Relaxed structures: amorphous Al0.8Sc0.2O1.29N0.14 on GaN

The learned potential PET-MAD made the insulator by melting and quenching. DFT then relaxed each cell, the stacks only partly.

A cell of the glass alone (Al40N8O63Sc10), relaxed in r2SCAN:
121
Lattice="11.6038 0.1121 -0.1696 0.1121 11.0845 -0.0403 -0.1696 -0.0403 11.2702" pbc="T T T"
N 10.165 1.043 -0.125
O 7.645 10.281 -0.126
Al 2.249 8.26 0.164
Al 2.148 2.62 0.272
Al 0.795 5.451 0.348
Al 5.878 2.747 0.513
O 4 2.876 0.476
O 10.256 9.552 0.53
O 2.109 4.345 0.733
O 4.017 6.228 0.719
Al 7.19 8.812 0.808
N 1.034 7.17 1.026
Sc 8.458 1.691 1.076
O 4.595 0.168 1.154
Al 3.915 4.579 1.243
O 11.149 5.114 1.319
Al 11.204 1.394 1.377
O 5.743 4.314 1.391
O 2.58 9.471 1.392
O 6.554 1.753 1.795
O 1.31 1.869 1.788
O 8.581 8.39 1.897
O 10.017 2.617 2.003
Sc 2.835 0.328 2.11
O 8.379 5.071 2.248
O 6.118 9.375 2.157
Al 9.685 9.858 2.212
Al 6.113 0.102 2.256
Al 9.987 4.335 2.318
O 11.186 11.097 2.425
O 6.705 6.865 2.532
O 8.337 11.096 2.463
Al 6.62 5.104 2.627
Al 0.382 6.538 2.611
Al 8.559 6.855 2.764
Al 2.731 8.726 2.944
O 3.636 4.607 3.101
O 10.358 6.799 3.075
O 4.039 7.566 3.179
Al 5.712 8.089 3.299
O 3.433 1.737 3.462
O 1.256 5.243 3.508
Sc 2.041 3.294 3.562
Al 2.847 6.183 3.614
O 1.562 7.661 3.702
O 3.088 10.195 3.781
O 5.929 0.335 4.041
O 10.165 4.309 4.143
O 9.955 9.734 4.129
Al 11.017 0.14 4.217
O 6.127 5.103 4.36
Sc 7.975 0.457 4.581
O 9.875 1.398 4.644
O 8.496 6.489 4.607
Al 4.555 1.229 4.722
Al 10.208 6.053 4.712
O 6.353 8.099 5.011
Al 9.385 2.995 5.152
Sc 4.348 4.461 5.268
O 3.197 6.145 5.337
N 0.821 0.147 5.442
Al 6.92 6.323 5.399
Al 2.531 10.446 5.445
O 7.759 2.319 5.475
O 2.434 3.413 5.481
O 11.17 7.357 5.487
O 5.163 2.625 5.592
Al 10.15 8.808 5.636
Sc 1.7 7.328 5.918
O 3.75 0.357 6.078
O 7.891 10.508 6.289
Al 7.123 8.911 6.41
O 2.58 8.982 6.433
O 9.749 3.867 6.601
O 8.764 8.195 6.608
Al 6.49 2.36 6.73
O 10.554 10.17 6.738
Al 0.209 0.102 7.144
Al 2.483 3.548 7.245
N 6.689 6.049 7.152
O 4.016 4.414 7.37
O 5.792 1.005 7.684
Al 10.981 3.353 7.719
O 10.263 6.244 7.716
Al 4.039 0.769 7.775
O 0.876 4.263 7.778
Al 9.115 10.504 7.793
O 1.466 7.103 7.895
N 11.319 1.597 8.077
Al 5.571 4.861 8.053
O 6.48 8.81 8.064
O 2.784 2.047 8.195
N 6.837 3.475 8.18
Sc 8.554 4.842 8.164
Al 9.302 7.637 8.243
O 1.663 10.769 8.234
Al 0.323 5.897 8.408
Sc 2.324 8.884 8.622
Al 6.587 7.163 8.848
N 8.149 0.559 9.032
N 9.607 9.201 9.125
O 4.284 10.704 9.144
Al 1.433 1.251 9.199
O 9.889 3.605 9.153
O 8.227 6.638 9.225
Sc 6.461 10.545 9.224
Al 7.109 2.129 9.423
O 5.279 6.017 9.374
Al 10.544 2.081 9.795
O 0.046 5.969 10.094
O 3.384 8.083 10.21
O 1.003 8.918 10.181
O 5.582 1.461 10.319
O 0.643 2.522 10.366
Al 9.219 10.493 10.472
Al 4.099 0.572 10.738
Al 4.652 6.978 10.724
Sc 11 8.179 10.66
O 2.388 0.916 10.778
O 6.191 7.899 10.771
O 7.423 2.892 11.014

A cell of the glass alone (Al40N8O63Sc10), relaxed in r2SCAN:
121
Lattice="11.3681 -0.2058 0.1568 -0.2058 10.9502 -0.2859 0.1568 -0.2859 11.1927" pbc="T T T"
Al 1.347 7.821 0.053
O 9.645 2.168 0.36
O 2.683 4.133 0.481
O 10.029 4.834 0.49
Al 5.977 5.537 0.497
O 4.954 9.678 0.474
O 4.704 1.653 0.692
Al 8.644 3.637 0.743
Sc 0.665 4.97 0.686
Al 4.604 7.886 0.841
Al 3.999 0.068 0.855
O 9.243 7.512 0.871
O 0.659 9.368 1.033
O 2.884 8.157 1.081
O 0.397 1.074 1.182
O 7.234 2.423 1.207
Al 4.13 3.356 1.152
O 0.453 6.889 1.3
Sc 9.657 0.472 1.571
N 5.8 6.846 1.818
Sc 7.461 8.162 1.879
Al 2.016 9.371 2.077
O 8.193 10.165 2.139
Al 10.463 7.478 2.223
O 3.073 -0.049 2.358
O 5.605 4.276 2.389
Al 0.301 2.231 2.531
O 8.58 3.873 2.614
N 0.38 4.081 2.58
O 3.426 2.831 2.714
Al 6.964 3.151 2.818
Al 10.085 4.445 3.327
Al 5.241 5.835 3.277
O 3.414 5.93 3.305
O 10.222 8.847 3.324
Al 2.898 1.321 3.426
O 10.207 1.294 3.42
O 9.84 6.224 3.36
O 4.551 8.573 3.58
O 1.737 8.688 3.626
Sc 2.304 4.2 3.762
O 1.364 1.979 3.938
Al 3.141 7.622 3.863
N 7.391 8.268 3.926
Al 8.482 9.776 3.864
O 6.564 2.394 4.354
Al 5.822 9.266 4.61
O 3.921 0.946 4.747
Sc 0.007 9.201 4.795
O 7.102 -0.222 4.88
O 5.922 6.009 4.968
Al 4.964 2.324 5.136
O 9.939 4.477 5.14
Al 9.855 6.258 5.165
O 4.191 3.865 5.349
O 0.043 7.205 5.274
O 9.527 10.176 5.325
Sc 10.844 1.064 5.384
Al 7.163 7.211 5.39
O 2.8 7.19 5.522
O 1.052 -0.029 5.579
O 1.588 4.683 5.647
Al 7.321 1.246 5.861
O 8.916 2.005 6.009
Al 1.336 6.357 6.011
O 4.337 9.528 5.98
Sc 2.896 0.052 6.355
N 8.709 6.993 6.365
O 6.571 8.634 6.361
O 5.641 1.602 6.648
Al 9.775 3.43 6.595
O 11.359 2.577 6.776
Sc 5.013 5.135 6.762
Al 3.463 8.169 6.816
Al 1.636 3.387 6.888
Sc 8.614 9.155 6.915
O 2.776 2.042 6.954
O 2.141 9.249 7.266
Sc 5.595 10.2 7.437
O 7.605 0.187 7.505
O 10.754 9.135 7.629
O 1.109 6.777 7.704
O 9.216 4.434 7.855
N 3.956 6.747 7.895
Al 4.313 2.118 7.969
Al 8.49 6.009 7.975
Al 0.796 8.503 8.112
O 5.137 3.678 8.19
O 4.052 0.255 8.285
O 2.277 4.315 8.313
N 6.67 5.777 8.252
Al 2.417 6.05 8.681
Al 5.465 7 8.944
O 5.632 8.808 8.938
O 8.633 9.479 8.891
Al 10.337 10.348 8.941
Al 8.037 0.945 9.047
O 9.785 1.042 9.096
Al 6.587 4.15 9.286
O 7.182 2.452 9.446
Al 2.649 0.521 9.462
O 9.283 6.814 9.482
N 0.798 0.435 9.571
O 3.347 2.147 9.559
O 0.964 8.548 9.843
Al 2.415 3.54 9.969
O 0.708 3.304 10.242
O 6.874 0.242 10.294
Al 11.071 1.702 10.278
O 1.953 6.042 10.347
Al 9.058 8.412 10.342
Al 6.331 9.522 10.379
O 5.143 6.538 10.625
O 2.662 10.525 10.633
O 10.166 9.792 10.797
N 7.72 4.724 10.935
Al 9.194 5.776 10.943
Al 0.74 10.289 10.889
Al 6.343 1.908 11.006
O 5.428 3.662 11.008
O 7.466 8.451 11.055

A cell of the glass alone (Al40N8O63Sc10), relaxed in r2SCAN:
121
Lattice="11.4373 -0.0801 -0.0791 -0.0801 11.0029 0.0905 -0.0791 0.0905 11.2725" pbc="T T T"
O 1.34 4.856 0.126
Al 3.672 10.003 0.088
Al 6.344 0.705 0.44
O 4.035 6.306 0.368
N 0.515 2.113 0.576
Al -0.014 3.939 0.778
O 11.241 7.397 0.807
O 7.139 8.58 0.784
O 6.026 2.402 0.862
O 2.541 8.808 0.857
O 5.124 10.383 0.89
Al 5.531 5.438 1.04
Al 0.714 9.099 1.112
Al 2.262 1.403 1.186
Al 7.99 7.144 1.36
O 10.529 10.274 1.515
Al 3.412 7.454 1.565
Al 11.231 0.876 1.874
O 10.638 4.722 2.015
Al 6.118 9.417 2.031
O 7.151 0.046 2.053
O 6.696 6.237 2.111
O 4.537 4.478 2.162
O 3.496 1.984 2.278
Al 5.07 2.77 2.264
Al 10.659 6.511 2.36
O 4.601 8.416 2.405
O 1.457 0.422 2.522
N 9.165 7.522 2.697
O 2.662 6.452 2.829
Al 10.159 9.114 2.832
N 0.644 8.807 2.992
O 1.598 3.848 3.105
O 10.789 1.862 3.223
Al 3.162 4.757 3.271
O 6.162 2.619 3.544
Al 0.014 4.394 3.626
Al 7.633 10.612 3.717
Al 1.478 7.389 3.838
N 6.649 9.045 3.892
O 9.3 10.134 3.986
N 0.122 6.218 4.085
Sc 7.186 6.969 4.15
Al 1.421 10.169 4.051
Sc 2.381 2.197 4.222
Al 4.687 8.523 4.171
O 5.096 6.859 4.58
O 3.608 3.729 4.655
O 2.679 8.368 4.78
O 2.612 0.27 4.921
O 10.375 3.843 4.88
Al 10.761 2.118 4.96
Al 6.349 2.058 5.074
O 7.292 0.507 5.174
O 0.148 10.036 5.328
O 8.337 5.781 5.439
O 4.731 9.823 5.367
Sc 10.436 5.75 5.708
Al 9.829 10.12 5.709
N 1.003 2.278 5.854
Al 6.519 9.578 5.978
N 10.061 0.892 6.116
O 4.953 1.683 6.063
O 7.586 2.903 6.146
Al 3.925 0.063 6.283
Al 5.058 6.595 6.348
O 6.581 7.722 6.379
Al 8.4 1.307 6.508
O 5.884 5.04 6.53
O 3.462 5.735 6.49
O 8.346 9.467 6.497
Al 7.568 4.674 6.613
Al 2.799 8.376 6.583
Sc 0.833 0.329 6.665
Sc 4.273 3.793 6.659
O 10.089 7.435 6.833
O 0.53 5.054 6.99
O 2.504 9.979 7.153
Al 0.954 3.351 7.325
O 1.492 7.445 7.253
O 4.285 7.873 7.448
Al 2.087 5.75 7.528
Sc 8.171 7.625 7.525
O 5.667 10.276 7.507
O 2.626 3.605 7.813
Al -0.027 8.011 7.944
O 3.681 0.835 7.995
O 7.795 1.005 8.08
O 8.19 5.409 8.134
Sc 5.722 1.228 8.169
N -0.002 9.814 8.202
O 5.185 3.184 8.507
Al 5.13 8.965 8.581
O 1.28 1.237 8.866
O 0.208 3.495 8.989
O 6.759 8.478 9.171
Sc 1.983 10.369 9.157
Sc 3.27 2.253 9.293
O 2.075 5.741 9.281
O 11.053 6.802 9.305
O 10.099 0.886 9.748
Al 8.373 1.305 9.684
O 3.862 9.443 9.747
Al 10.599 10.175 9.665
Al 0.321 5.195 9.759
Al 0.112 2.009 9.976
O 5.36 1.344 10.117
O 7.723 2.865 10.081
Sc 8.253 4.804 10.091
O 9.346 8.957 10.111
Al 5.702 3.201 10.402
Al 7.601 9.285 10.493
O 7.584 0.041 10.645
O 10.265 4.527 10.639
O 3.799 3.686 10.683
Al 10.116 7.394 10.671
Al 2.897 5.186 10.754
O 0.554 9.927 10.765
O 6.288 4.88 10.909
O 2.784 0.605 11.039
O 8.62 6.61 11.144

A cell of the glass alone (Al40N8O63Sc10), relaxed in r2SCAN:
121
Lattice="11.2843 -0.0815 -0.1086 -0.0815 11.386 0.0815 -0.1086 0.0815 11.2691" pbc="T T T"
O 5.081 5.456 0.18
O 7.53 6.389 0.237
O 10.234 9.015 0.156
Sc 6.521 10.581 0.335
O 4.433 10.848 0.318
O 8.053 0.698 0.773
N 3.662 7.862 0.832
Al 11.187 10.357 0.841
O 0.975 2.494 0.887
O 1.018 6.896 0.902
O 10.02 5.652 0.987
Sc 5.791 7.375 1.041
O 7.084 8.992 1.367
O 5.001 3.034 1.473
Al 8.386 5.673 1.609
Al 2.071 8.048 1.665
Sc 10.654 7.448 1.808
O 1.021 9.41 1.821
N 10.707 0.153 2.04
Al 4.303 11.304 1.968
Al 9.025 0.872 2.212
Al 0.048 1.947 2.218
O 6.056 0.006 2.316
O 9.666 2.548 2.342
O 3.001 0.855 2.409
Sc 2.927 2.92 2.445
O 7.606 4.349 2.483
Al 7.989 8.653 2.822
O 9.702 8.959 2.837
O 2.821 4.896 3.034
O 3.669 9.988 2.982
Al 5.868 3.159 3.059
N 8.26 6.851 3.087
N 5.282 7.174 3.205
O 2.349 7.55 3.335
O 1.134 2.459 3.469
Al 3.883 8.364 3.554
O 7.195 2.148 3.664
Al 8.636 3.283 3.669
Al 4.256 5.674 3.802
O -0.001 6.604 3.79
Al 2.628 11.132 3.847
Al 6.848 0.007 3.906
O 8.68 0.177 3.895
O 4.362 2.527 3.907
Al 7.178 5.65 4.038
Sc 10.649 10.281 3.957
O 5.675 4.667 4.064
O 7.044 9.431 4.145
Al 1.667 5.922 4.155
Al 6.051 8.081 4.728
O 1.252 10.566 4.654
Sc 9.753 7.021 4.848
Al 0.341 2.947 4.904
O 8.493 4.777 4.881
N 9.821 2.71 5.052
O 3.208 6.146 5.194
O 5.796 0.375 5.256
O 0.994 4.58 5.31
N 4.427 8.736 5.291
O 3.242 0.376 5.412
Al 4.534 1.658 5.399
Al 9.27 1.027 5.49
O 10.813 0.185 5.58
O 6.829 6.709 5.608
O 10.122 8.872 5.584
Al 1.393 0.378 6.079
O 1.322 2.191 6.211
Al 9.49 4.15 6.287
Al 3.487 7.518 6.307
Sc 4.672 10.365 6.486
O 9.911 6.094 6.711
O 8.556 0.177 6.831
Al 1.315 3.832 6.949
O 4.511 2.342 6.955
Sc 10.321 10.133 7.119
Al 6.256 6.101 7.2
O 4.692 6.78 7.321
O 1.955 7.501 7.261
O 10.916 3.802 7.408
O 8.512 3.276 7.592
O 6.238 9.797 7.673
N 1.148 10.859 7.749
O 3.635 9.27 7.81
O 5.964 4.468 7.893
Al 4.325 3.628 8.052
N 2.597 4.413 8.087
Al 10.669 6.855 8.123
Al 1.857 9.161 8.224
Al 7.597 10.784 8.229
Al 2.263 6.205 8.492
O -0.023 8.664 8.53
O 6.924 6.867 8.646
Sc 5.251 8.255 8.672
O 9.007 9.85 8.735
Al 7.336 3.799 8.763
Al 9.953 3.496 8.877
O 0.624 6.155 9.179
O 8.679 4.737 9.527
O 9.533 7.186 9.493
Al 1.483 11.43 9.487
O 7.191 0.235 9.639
O 1.78 1.803 9.635
O 3.37 7.031 9.562
Al 9.99 8.857 9.741
O 4.147 3.306 9.833
Al 2.277 3.551 9.797
O 9.613 2.031 9.947
Al 8.069 6.363 9.89
O 0.193 3.696 9.986
O 2.299 9.867 9.951
O 6.805 3.005 10.292
Al 7.978 1.57 10.485
O 5.43 8.944 10.511
Al 0.183 1.972 10.635
O 0.26 0.122 10.667
Al 3.707 9.38 10.937
Al 5.248 3.775 11.145
O 2.28 4.875 11.051
Sc 0.254 5.443 11.105
Al 3.386 6.287 11.152

A cell of the glass alone (Al40N8O63Sc10), relaxed in r2SCAN:
121
Lattice="11.2494 0.2894 0.0983 0.2894 11.5419 -0.1805 0.0983 -0.1805 11.0691" pbc="T T T"
O 1.342 10.914 0.028
O 6.539 11.57 0.118
O 0.687 3.912 0.222
O 4.08 3.564 0.694
O 3.713 6.005 0.823
N 3.517 1.026 0.885
N 9.845 2.554 0.934
Al 0.645 7.546 1.016
Sc 2.155 2.632 1.056
Al 3.957 7.747 1.141
Al 8.155 3.328 1.222
O 6.988 6.18 1.157
O 2.278 8.377 1.373
O 11.178 9.36 1.535
O 9.248 11.506 1.512
Al 1.429 10.113 1.641
O 5.081 10.055 1.646
Al 7.226 0.423 1.82
O 8.229 8.686 1.831
Sc 10.899 4.56 1.876
O 10.862 6.611 1.856
N 6.918 2.195 2.022
Al 9.562 9.822 2.009
Al 3.833 4.714 2.068
Al 4.23 11.56 2.141
Al 10.218 1.308 2.274
O 0.771 1.907 2.348
N 8.817 4.631 2.397
Sc 8.83 6.743 2.376
O 2.203 4.25 2.58
O 4.946 7.526 2.574
Al 6.05 6.11 2.687
O 2.67 11.017 2.738
Sc 6.335 8.944 2.942
O 11.54 11.484 2.9
N 5.216 4.595 3.193
O 7.161 10.89 3.168
Al 1.345 0.792 3.668
O 4.674 0.936 3.724
Sc 5.967 2.805 3.657
O 9.745 9.936 3.725
O 9.513 1.913 3.849
O 7.151 7.078 3.758
Al 9.25 3.666 3.851
Al 1.486 3.944 4.127
O 10.917 4.431 4.081
O 9.648 6.901 4.451
Al 8.362 10.667 4.566
Al 11.076 10.804 4.62
O 1.821 2.355 4.687
Al 5.766 11.405 4.675
O 5.341 9.679 4.832
O 8.098 3.492 5.146
O 1.401 5.376 5.221
Al 10.851 5.909 5.182
Al 8.131 7.424 5.21
O 0.8 0.185 5.298
O 6.983 0.542 5.474
O 8.078 9.155 5.524
O 9.657 11.521 5.53
Al 9.006 1.75 5.732
O 11.498 9.567 5.855
Al 0.988 1.788 6.172
O 10.499 2.545 6.343
Al 7.53 4.405 6.549
O 7.733 6.233 6.473
Al 4.819 9.557 6.542
O 5.334 11.479 6.671
O 5.963 3.826 6.755
O 10.349 5.468 6.789
Al 1.776 5.113 6.948
Sc 9.583 9.866 7.011
Al 1.221 9.961 7.057
O 2.364 1.433 7.189
N 3.101 10.075 7.153
Al 6.805 0.625 7.346
O 8.096 1.87 7.282
O 3.406 4.703 7.288
O 1.034 3.539 7.399
Al 10.444 3.822 7.597
Al 3.468 0.218 7.668
Al 8.963 6.236 7.838
O 7.935 10.723 7.799
O 5.104 8.451 7.889
Al 4.963 4.404 7.995
O 8.616 4.359 7.983
O 1.109 6.364 7.991
N 9.646 7.971 7.981
O 11.105 11.11 7.965
O 1.318 8.964 8.618
Sc 2.56 2.775 8.742
Al 3.152 9.037 8.754
Al 11.272 8.029 8.97
O 6.474 1.114 9.12
O 10.347 2.95 9.148
Sc 8.365 2.38 9.222
O 3.636 0.845 9.289
O 4.55 3.186 9.259
Al 5.088 7.303 9.272
O 3.31 7.356 9.335
N 5.556 5.545 9.444
Al 2.012 6.205 9.488
O 8.24 6.566 9.621
Al 8.611 8.337 9.567
Al 7.665 11.163 9.567
O 2.577 4.632 9.795
O 7.237 9.402 9.943
Sc 10.915 10.973 9.946
O 8.9 0.487 10.026
O 10.088 9.176 10.141
O 3.943 10.042 10.05
O 1.463 1.574 10.256
O 0.708 6.942 10.39
Al 4.2 4.648 10.48
Al 7.131 5.462 10.525
Al 2.642 0.03 10.627
Sc 5.111 1.676 10.695
Al 11.131 2.707 10.665
O 7.615 3.725 10.683
O 5.249 7.996 10.918
Al 5.626 9.749 10.938

A cell of the glass alone (Al40N8O63Sc10), relaxed in r2SCAN:
121
Lattice="11.1322 0.0024 -0.0161 0.0024 11.1789 0.2864 -0.0161 0.2864 11.0755" pbc="T T T"
Al 2.214 2.481 0.423
O 9.441 4.795 0.389
Al 3.397 10.692 0.473
O 10.776 10.37 0.678
Al 10.514 0.858 0.827
O 3.162 1.077 0.997
O 7.524 2.757 0.996
Al 6.488 4.167 0.986
O 3.003 6.309 1.063
Al 5.957 10.15 1.169
O 7.447 5.595 1.451
O 5.92 0.681 1.602
O 4.89 4.175 1.604
O 8.851 8.217 1.555
O 8.898 0.573 1.714
O 0.302 7.632 1.748
O 2.089 3.424 1.935
O 4.176 9.999 1.945
Al 4.349 5.816 1.987
Sc 1.246 5.892 1.989
Al 8.399 9.995 2.031
Al 7.412 1.455 2.165
Al 9.132 4.941 2.186
Al 4.333 0.741 2.352
O 0.009 1.462 2.4
O 10.919 4.445 2.66
N 6.739 9.34 2.704
Sc 7.382 7.271 2.779
O 5.427 6.822 2.871
Al 10.148 8.056 2.895
Al 0.67 2.909 3.095
Al 3.53 3.542 3.078
O 9.402 6.451 3.182
O 1.994 8.905 3.344
O 4.535 2.136 3.529
O 3.615 5.243 3.485
O 9.423 9.733 3.483
Al 3.595 9.398 3.554
O 8.417 4.247 3.679
Sc 9.648 0.889 3.88
N 7.726 1.437 3.918
O 3.575 11.1 4.047
O 1.14 6.33 4.25
O 2.256 2.795 4.274
Al 4.717 6.476 4.534
Al 6.342 9.177 4.506
Al 1.196 8.139 4.619
O 10.816 2.722 4.686
Sc 10.359 5.081 4.686
O 10.601 8.146 4.746
Al 3.131 1.228 4.827
O 7.685 7.952 4.837
N 4.628 8.493 4.863
Sc 6.19 1.33 5.177
Al 7.525 4.439 5.171
O 6.244 5.774 5.346
Al 9.228 9.152 5.26
O 1.556 0.918 5.72
O 6.88 10.345 5.69
Al 1.164 2.705 5.765
O 3.647 5.829 5.831
Al 1.904 6.117 5.9
O 9.811 10.8 5.862
O 6.723 3.137 5.999
O 0.977 4.481 5.992
N 8.855 5.318 6.205
N 2.06 8.101 6.21
O 4.121 1.081 6.252
Al 7.736 6.861 6.396
Al 3.767 8.637 6.57
O 8.719 8.367 6.967
O 6.599 0.923 7.213
Sc 4.943 5.559 7.298
Al 7.349 10.442 7.384
Sc 2.396 0.711 7.541
O 2.049 2.856 7.494
O 0.713 6.292 7.475
Al 10.403 11.015 7.513
Al 6.647 2.675 7.745
O 4.539 7.544 7.657
Al 1.214 4.552 7.814
Al 1.117 7.971 7.754
Al 9.245 4.707 7.907
O 6.74 6.583 7.862
O -0.008 9.35 7.896
O 0.212 1.003 8.132
O 5.134 3.576 8.111
O 3.457 9.962 8.084
O 2.931 5.08 8.304
O 8.129 3.424 8.428
O 6.234 9.574 8.444
Al 9.495 8.896 8.46
N 8.836 10.673 8.493
Al 3.486 3.243 8.718
N 10.857 3.981 8.763
Al 5.889 7.849 8.922
Sc 5.137 11.381 8.873
O 3.562 1.416 9.04
O 9.226 5.972 9.178
Al 10.888 2.226 9.327
O 1.865 7.864 9.357
O 6.798 1.602 9.542
Al 3.282 8.925 9.597
Al 8.179 0.379 9.73
Al 10.591 5.242 10.147
O 4.47 7.709 10.104
O 9.824 8.47 10.109
Al 7.754 2.987 10.207
Sc 2.755 6.057 10.183
O 9.332 1.77 10.25
O 6.851 4.618 10.335
O 7.24 7.573 10.294
O 2.999 3.787 10.361
Al 8.001 5.966 10.524
O 2.29 9.948 10.723
O 4.885 10.605 10.707
O 0.65 2.106 10.891
O 0.892 5.796 10.941
Al 8.309 8.784 10.971
Sc 0.451 9.061 11.154
N 7.622 10.413 11.315
